Relaxed surfaces of CoAsTe (P213)

Miller indices refer to the conventional cell with roughly a = 6.0 Å. A slab's termination, or an adsorbate's site, needn't be the most stable one. Unless it was free, the lattice is the bulk crystal's, which may come from another functional.

A (100) slab with H added as an adsorbate (As16Co16HTe16, net moment 1 μB), relaxed in r2SCAN with the first 24 atoms held:
49
Lattice="5.9894 5.9894 0 -5.9894 5.9894 0 0 0 24.7571" pbc="T T F"
Te 0.615 2.295 5.85
Te 0.615 8.284 5.85
As -2.454 3.583 6.084
As 3.535 3.583 6.084
Co -4.423 4.497 6.756
Co 1.566 4.497 6.756
Co -1.561 1.607 6.878
Co -1.561 7.596 6.878
Te -0.76 5.248 7.28
Te 5.229 5.248 7.28
As -3.765 6.725 7.339
As 2.224 6.725 7.339
As -0.658 2.253 8.902
Te -3.667 3.723 8.913
Te 2.323 3.723 8.913
As -0.658 8.243 8.902
Co -4.51 7.418 9.561
Co 1.48 7.418 9.561
Co -1.374 4.432 9.689
Co -1.374 10.421 9.689
As -5.194 5.248 10.377
As 0.795 5.248 10.377
Te -2.198 6.728 10.377
Te 3.791 6.728 10.377
Te 0.799 2.258 11.892
As -2.185 3.735 11.866
Te 0.799 8.239 11.88
As -2.2 9.725 11.886
Co -4.361 4.542 12.554
Co 1.619 4.563 12.585
Co -1.504 1.563 12.709
Co -1.511 7.555 12.681
Te -0.693 5.272 13.321
As -3.643 6.712 13.349
As 2.357 6.723 13.347
Te -0.665 11.247 13.343
As -0.755 8.206 14.939
Te 2.26 9.696 14.936
As -0.739 2.227 14.978
Te 2.264 3.694 14.984
Co -4.524 7.337 15.423
Co 1.466 7.367 15.432
Co -1.412 10.438 15.543
Co -1.432 4.438 15.593
As 0.611 5.296 16.243
As 0.572 11.354 16.152
Te -2.333 6.682 16.489
Te 3.65 6.672 16.462
H 1.055 5.012 17.674

A (100) slab with H added as an adsorbate (As16Co16HTe16, net moment 0.1 μB), relaxed in r2SCAN with the first 24 atoms held:
49
Lattice="5.9894 5.9894 0 -5.9894 5.9894 0 0 0 24.7571" pbc="T T F"
Te 0.615 2.295 5.85
Te 0.615 8.284 5.85
As -2.454 3.583 6.084
As 3.535 3.583 6.084
Co -4.423 4.497 6.756
Co 1.566 4.497 6.756
Co -1.561 1.607 6.878
Co -1.561 7.596 6.878
Te -0.76 5.248 7.28
Te 5.229 5.248 7.28
As -3.765 6.725 7.339
As 2.224 6.725 7.339
As -0.658 2.253 8.902
Te -3.667 3.723 8.913
Te 2.323 3.723 8.913
As -0.658 8.243 8.902
Co -4.51 7.418 9.561
Co 1.48 7.418 9.561
Co -1.374 4.432 9.689
Co -1.374 10.421 9.689
As -5.194 5.248 10.377
As 0.795 5.248 10.377
Te -2.198 6.728 10.377
Te 3.791 6.728 10.377
Te 0.794 2.257 11.89
As -2.205 3.725 11.868
Te 0.797 8.241 11.882
As -2.2 9.724 11.89
Co -4.366 4.548 12.555
Co 1.615 4.558 12.564
Co -1.513 1.566 12.698
Co -1.512 7.553 12.689
Te -0.706 5.262 13.334
As 2.344 6.717 13.348
Te -0.667 11.259 13.344
As -3.649 6.72 13.352
As -0.758 8.225 14.927
Te 2.257 9.718 14.939
As -0.757 2.252 14.986
Te 2.254 3.717 14.98
Co -4.532 7.363 15.405
Co 1.466 7.371 15.397
Co -1.415 10.46 15.53
Co -1.423 4.454 15.629
As 0.566 5.418 16.105
As 0.574 11.375 16.151
Te 3.644 6.676 16.441
Te -2.347 6.698 16.462
H -1.744 3.841 16.931

A (100) slab with H added as an adsorbate (As16Co16HTe16, net moment 1 μB), relaxed in r2SCAN with the first 24 atoms held:
49
Lattice="5.9894 5.9894 0 -5.9894 5.9894 0 0 0 24.7571" pbc="T T F"
Te 0.615 2.295 5.85
Te 0.615 8.284 5.85
As -2.454 3.583 6.084
As 3.535 3.583 6.084
Co -4.423 4.497 6.756
Co 1.566 4.497 6.756
Co -1.561 1.607 6.878
Co -1.561 7.596 6.878
Te -0.76 5.248 7.28
Te 5.229 5.248 7.28
As -3.765 6.725 7.339
As 2.224 6.725 7.339
As -0.658 2.253 8.902
Te -3.667 3.723 8.913
Te 2.323 3.723 8.913
As -0.658 8.243 8.902
Co -4.51 7.418 9.561
Co 1.48 7.418 9.561
Co -1.374 4.432 9.689
Co -1.374 10.421 9.689
As -5.194 5.248 10.377
As 0.795 5.248 10.377
Te -2.198 6.728 10.377
Te 3.791 6.728 10.377
Te 0.799 2.264 11.897
As -2.194 3.746 11.875
Te 0.803 8.26 11.888
As -2.198 9.728 11.896
Co -1.545 1.558 12.592
Co -4.347 4.578 12.565
Co 1.627 4.565 12.577
Co -1.499 7.567 12.709
As 2.343 6.733 13.345
Te -0.66 11.302 13.322
Te -0.669 5.268 13.379
As -3.645 6.754 13.389
H -1.225 2.103 14.055
As -0.698 8.289 14.942
Te -3.649 3.785 15.01
Te 2.292 3.787 15.011
Co 1.527 7.457 15.411
Co -4.461 7.441 15.518
As -0.572 2.426 15.599
Co -1.377 10.54 15.595
Co -1.366 4.6 15.674
As -5.365 5.485 16.08
As 0.646 5.513 16.206
Te -2.267 6.825 16.542
Te 3.633 6.716 16.578

A (100) slab with H added as an adsorbate (As16Co16HTe16, net moment 1 μB), relaxed in r2SCAN with the first 24 atoms held:
49
Lattice="5.9894 5.9894 0 -5.9894 5.9894 0 0 0 24.7571" pbc="T T F"
Te 0.615 2.295 5.85
Te 0.615 8.284 5.85
As -2.454 3.583 6.084
As 3.535 3.583 6.084
Co -4.423 4.497 6.756
Co 1.566 4.497 6.756
Co -1.561 1.607 6.878
Co -1.561 7.596 6.878
Te -0.76 5.248 7.28
Te 5.229 5.248 7.28
As -3.765 6.725 7.339
As 2.224 6.725 7.339
As -0.658 2.253 8.902
Te -3.667 3.723 8.913
Te 2.323 3.723 8.913
As -0.658 8.243 8.902
Co -4.51 7.418 9.561
Co 1.48 7.418 9.561
Co -1.374 4.432 9.689
Co -1.374 10.421 9.689
As -5.194 5.248 10.377
As 0.795 5.248 10.377
Te -2.198 6.728 10.377
Te 3.791 6.728 10.377
Te 0.794 2.255 11.88
As -2.2 3.734 11.881
Te 0.802 8.245 11.881
As -2.2 9.728 11.878
Co 1.621 4.551 12.543
Co -4.37 4.551 12.575
Co -1.516 1.561 12.698
Co -1.514 7.559 12.695
Te -0.674 5.269 13.339
As -3.655 6.722 13.348
As 2.318 6.708 13.343
Te -0.674 11.253 13.35
As -0.745 2.3 14.908
As -0.779 8.237 14.928
Te 2.234 3.744 14.963
Te 2.229 9.728 14.996
Co -4.558 7.388 15.392
Co -1.431 4.493 15.523
Co 1.392 7.405 15.467
Co -1.419 10.451 15.569
As 0.535 5.379 16.228
As 0.578 11.395 16.193
Te 3.621 6.69 16.341
Te -2.376 6.709 16.432
H 4.116 7.15 17.891

A (100) slab with CO added as an adsorbate (As16CCo16OTe16), relaxed in r2SCAN with the first 24 atoms held:
50
Lattice="5.9894 5.9894 0 -5.9894 5.9894 0 0 0 24.7571" pbc="T T F"
Te 0.615 2.295 5.85
Te 0.615 8.284 5.85
As -2.454 3.583 6.084
As 3.535 3.583 6.084
Co -4.423 4.497 6.756
Co 1.566 4.497 6.756
Co -1.561 1.607 6.878
Co -1.561 7.596 6.878
Te -0.76 5.248 7.28
Te 5.229 5.248 7.28
As -3.765 6.725 7.339
As 2.224 6.725 7.339
As -0.658 2.253 8.902
Te -3.667 3.723 8.913
Te 2.323 3.723 8.913
As -0.658 8.243 8.902
Co -4.51 7.418 9.561
Co 1.48 7.418 9.561
Co -1.374 4.432 9.689
Co -1.374 10.421 9.689
As -5.194 5.248 10.377
As 0.795 5.248 10.377
Te -2.198 6.728 10.377
Te 3.791 6.728 10.377
Te 0.797 2.262 11.88
As -2.192 3.743 11.877
Te 0.798 8.244 11.875
As -2.203 9.721 11.891
Co -4.364 4.555 12.56
Co 1.61 4.556 12.579
Co -1.514 1.572 12.692
Co -1.511 7.549 12.696
As 2.334 6.721 13.34
Te -0.665 11.256 13.336
Te -0.694 5.256 13.387
As -3.651 6.733 13.356
As -0.741 2.224 14.934
Te -3.732 3.75 14.944
As -0.742 8.254 14.892
Te 2.244 3.749 14.996
Co -4.525 7.383 15.399
Co 1.468 7.395 15.353
Co -1.401 10.475 15.493
Co -1.403 4.467 15.684
As 0.579 11.389 16.158
As 0.681 5.463 16.28
Te 3.642 6.662 16.396
Te -2.332 6.783 16.45
C -1.502 3.9 17.326
O -1.538 3.567 18.422
